Relaxed structures from a DFT study of Si substituting for Co at the coincidence interface of B20 CoSi(001) with Ta-terminated WC-type TaN(0001)

They can include metastable forms and reference structures, such as a clean host or a free molecule. Learned potentials proposed many of the starting structures, and made any amorphous part.

A slab (Co79N63Si81Ta84, net moment 2.9 μB), relaxed in r2SCAN with the first 74 atoms held:
307
Lattice="8.7644 0 0 -4.3822 17.5288 0 0 0 33.45" pbc="T T F"
N 7.292 2.448 13.733
N 1.429 2.474 13.706
N 4.379 2.505 13.719
N -0.018 4.941 13.67
N 2.913 4.954 13.697
N 5.825 4.983 13.695
N -1.473 7.415 13.727
N 1.437 7.44 13.696
N 0.001 9.927 13.716
N 5.828 0.007 13.765
N 4.38 7.473 13.751
N 2.921 9.933 13.775
N 5.842 9.959 13.778
N -1.463 12.439 13.833
N 1.44 12.474 13.785
N 0.008 15.025 13.794
N -1.473 17.503 13.765
N 4.363 17.49 13.776
N 4.381 12.469 13.867
N -2.93 14.991 13.857
N 2.909 14.967 13.851
Ta 2.89 1.722 15.095
Ta 7.297 4.138 15.067
Ta 2.886 6.648 15.109
Ta -1.422 9.074 15.103
Ta 0.023 1.628 15.238
Ta 1.437 4.118 15.25
Ta 4.364 4.226 15.189
Ta 0.008 6.552 15.202
Ta 2.894 11.606 15.223
Ta -1.439 14.159 15.224
Ta -0.01 16.723 15.237
Ta 2.881 16.682 15.194
Ta 5.803 1.726 15.277
Ta 5.821 6.644 15.283
Ta 1.441 9.048 15.258
Ta 4.381 9.159 15.267
Ta 0.008 11.543 15.253
Ta 1.414 14.095 15.29
Ta 5.857 11.592 15.386
Ta 4.412 14.145 15.418
Ta -2.922 16.674 15.365
Co 3.571 2.941 17.19
Co 7.95 3.071 17.195
Co 3.635 7.631 17.232
Co -0.873 7.708 17.216
Si 7.155 0.812 17.318
Si 2.756 5.24 17.264
Si 7.116 5.425 17.272
Si 2.671 0.666 17.35
Si 2.774 9.882 17.358
Si -1.777 9.964 17.398
Co 3.743 12.031 17.443
Co -0.918 12.128 17.419
Co -0.904 16.055 17.429
Co 3.705 16.214 17.409
Si 2.769 14.113 17.507
Si 1.381 12.011 17.594
Si -1.949 14.087 17.613
Si 1.373 16.198 17.593
Si 1.377 7.549 17.685
Si 1.378 2.992 17.815
Si 5.741 3.105 17.772
Co 0.522 5.383 17.993
Co 4.878 5.384 18.036
Si 5.742 7.591 17.963
Co 0.504 9.844 18.002
Co 4.888 0.867 18.053
Co 0.491 0.895 18.177
Co 0.541 14.1 18.211
Si -3.023 16.18 18.212
Co 4.858 9.792 18.264
Si 5.747 11.91 18.281
Co 4.791 14.097 18.467
Ta -0.011 1.605 6.521
Ta 2.911 1.606 6.519
Ta 5.832 1.606 6.52
Ta 1.45 4.12 6.5
Ta 4.372 4.12 6.501
Ta 7.293 4.12 6.5
Ta -0.01 6.638 6.503
Ta 2.912 6.638 6.505
Ta 5.832 6.639 6.506
Ta 1.452 9.15 6.526
Ta -1.471 9.15 6.527
Ta 4.373 9.15 6.531
Ta -0.01 16.633 6.549
Ta 5.833 11.65 6.559
Ta -0.009 11.65 6.553
Ta 2.914 11.65 6.557
Ta -1.471 14.141 6.567
Ta 1.452 14.141 6.565
Ta 4.373 14.141 6.571
Ta -2.932 16.632 6.553
Ta 2.912 16.632 6.551
N 1.449 2.449 7.983
N 4.372 2.449 7.983
N 7.293 2.448 7.983
N -0.011 4.961 7.968
N 2.911 4.962 7.969
N 5.832 4.962 7.97
N -1.471 7.473 7.981
N 1.451 7.473 7.98
N 4.373 7.474 7.984
N -0.009 9.979 8.008
N 2.914 9.98 8.012
N 5.833 9.98 8.014
N -1.471 12.477 8.037
N 1.453 12.477 8.035
N 4.374 12.478 8.041
N -2.932 14.971 8.042
N -0.01 14.971 8.037
N 2.914 14.971 8.04
N -1.472 17.47 8.013
N 1.451 17.47 8.013
N 4.372 17.469 8.015
Ta -0.011 1.618 9.41
Ta 2.91 1.619 9.406
Ta 5.832 1.619 9.409
Ta 1.45 4.126 9.386
Ta 4.371 4.127 9.386
Ta 7.293 4.126 9.384
Ta -0.01 6.635 9.389
Ta 2.912 6.636 9.391
Ta 5.832 6.636 9.394
Ta -1.47 9.142 9.415
Ta 1.452 9.142 9.416
Ta 4.373 9.143 9.423
Ta -0.009 11.644 9.446
Ta -2.932 16.642 9.449
Ta -0.01 16.644 9.441
Ta 2.912 16.643 9.445
Ta 2.914 11.645 9.453
Ta 5.834 11.645 9.458
Ta -1.471 14.144 9.464
Ta 1.452 14.144 9.46
Ta 4.374 14.143 9.473
N 7.291 2.449 10.849
N 1.445 2.458 10.848
N 4.374 2.459 10.848
N -0.008 4.959 10.83
N 2.909 4.96 10.833
N 5.829 4.967 10.833
N -1.474 7.462 10.847
N 1.449 7.468 10.844
N 4.375 7.471 10.854
N -0.005 9.97 10.874
N 2.915 9.971 10.885
N 5.831 9.977 10.888
N -1.473 12.474 10.918
N 1.453 12.477 10.909
N 4.378 12.478 10.93
N -2.933 14.976 10.931
N -0.009 14.978 10.913
N 2.916 14.972 10.923
N -1.475 17.475 10.885
N 1.45 17.483 10.885
N 4.374 17.475 10.892
Ta -0.015 1.62 12.31
Ta 2.909 1.627 12.287
Ta 5.83 1.63 12.315
Ta 1.448 4.129 12.283
Ta 4.371 4.137 12.278
Ta 7.288 4.126 12.259
Ta -0.012 6.624 12.279
Ta 2.912 6.63 12.274
Ta 5.829 6.634 12.3
Ta -1.472 9.127 12.297
Ta 1.456 9.131 12.315
Ta 4.377 9.137 12.333
Ta -0.007 11.636 12.345
Ta 2.91 16.648 12.345
Ta -0.01 16.66 12.341
Ta 2.917 11.637 12.357
Ta 5.835 11.64 12.387
Ta -1.467 14.144 12.375
Ta 1.453 14.145 12.37
Ta 4.375 14.142 12.411
Ta -2.934 16.648 12.371
Co 2.654 4.357 19.347
Co 7.03 4.382 19.32
Si 3.552 2.198 19.435
Si 7.914 2.228 19.431
Si 3.533 6.64 19.416
Si -0.825 6.658 19.401
Co -1.704 8.826 19.436
Co 2.61 8.78 19.387
Co 2.62 17.486 19.425
Si -0.802 11.05 19.541
Co -1.682 17.502 19.513
Si 3.516 11.027 19.583
Co 2.608 13.113 19.56
Si -0.814 15.349 19.622
Si 3.489 15.406 19.642
Co -1.709 13.166 19.662
Si 0.514 4.418 20.173
Si 4.904 4.426 20.191
Si 0.51 8.825 20.223
Si 0.516 0.044 20.332
Si 4.91 0.026 20.285
Co 1.407 2.177 20.32
Co 5.787 2.168 20.285
Co 1.397 6.555 20.296
Co 5.794 6.571 20.284
Si 4.908 8.813 20.312
Co 1.398 10.929 20.438
Si 0.518 13.177 20.375
Co 5.797 10.949 20.461
Si 4.899 13.181 20.495
Co -2.98 15.334 20.508
Co 1.394 15.299 20.48
Co 3.606 3.115 21.57
Co 7.959 3.117 21.565
Si 2.715 5.241 21.618
Si 7.092 5.245 21.613
Co -0.779 7.482 21.584
Co 3.587 7.477 21.59
Si 2.718 0.883 21.688
Si 7.079 0.88 21.682
Si -1.648 9.62 21.712
Si 2.708 9.598 21.716
Co -0.775 11.873 21.744
Co 3.559 11.854 21.732
Co -0.772 16.272 21.715
Co 3.583 16.287 21.72
Si -1.659 14.036 21.83
Si 2.702 14.007 21.804
Si 1.339 3.068 22.431
Si 5.726 3.056 22.451
Co 0.466 5.296 22.489
Co 4.853 5.29 22.501
Si 1.348 7.428 22.465
Si 5.73 7.419 22.467
Co 0.457 0.921 22.571
Co 4.864 0.92 22.557
Co 0.468 9.66 22.583
Co 4.85 9.66 22.592
Si 1.337 11.802 22.592
Si 5.734 11.804 22.597
Si -3.043 16.204 22.599
Si 1.342 16.218 22.561
Co 4.85 14.045 22.669
Co 0.464 14.062 22.675
Co 2.67 0.017 23.837
Co 2.652 4.364 23.776
Co 7.033 4.369 23.783
Co -1.731 8.721 23.826
Co 2.652 8.724 23.848
Si 3.552 2.244 23.862
Si 7.906 2.24 23.875
Si -0.835 6.591 23.874
Si 3.546 6.59 23.874
Co -1.721 13.137 23.94
Co 2.63 13.12 23.926
Co 2.653 17.527 23.858
Si -0.83 10.974 23.972
Si 3.537 10.96 23.972
Si -0.816 15.443 24.046
Si 3.558 15.38 23.962
Si 0.569 0.045 24.737
Co 1.406 2.221 24.664
Co 5.778 2.165 24.705
Si 0.519 4.429 24.671
Si 4.914 4.41 24.673
Co 1.409 6.565 24.697
Co 5.792 6.559 24.703
Si 0.531 8.791 24.729
Si 4.917 8.785 24.734
Co 5.801 10.937 24.78
Co 1.403 10.952 24.8
Si 0.517 13.224 24.829
Si 4.897 13.176 24.791
Co -2.956 15.349 24.838
Co 1.427 15.353 24.755
Si 0.45 17.519 24.756
Co 3.55 3.129 25.97
Co 7.914 3.126 25.981
Co -0.834 7.49 25.991
Co 3.555 7.481 25.993
Co 3.585 16.291 26.032
Co -0.824 11.885 26.081
Co 3.529 11.877 26.073
Si 2.665 0.941 26.198
Si 2.674 5.261 26.242
Si 7.054 5.262 26.249
Si 7.035 0.926 26.287
Si -1.707 9.626 26.316
Si 2.676 9.616 26.297
Si 2.63 14.026 26.343
Si -1.741 14.009 26.373
Co 4.772 0.786 26.837
Co 0.486 0.973 26.808
Si 1.307 3.133 26.846
Co 0.486 5.319 26.808
Co 4.871 5.295 26.821
Si 1.485 16.305 26.842
Si 5.67 3.065 26.861
Si 1.313 7.475 26.878
Si 5.691 7.462 26.89
Co 0.487 9.686 26.873
Co 4.87 9.672 26.885
Si 1.309 11.893 26.948
Co 4.832 14.072 26.893
Co 0.409 14.265 26.935
Si 5.669 11.855 26.954
Si -3.116 16.266 27.041
Si -0.723 16.335 27.651
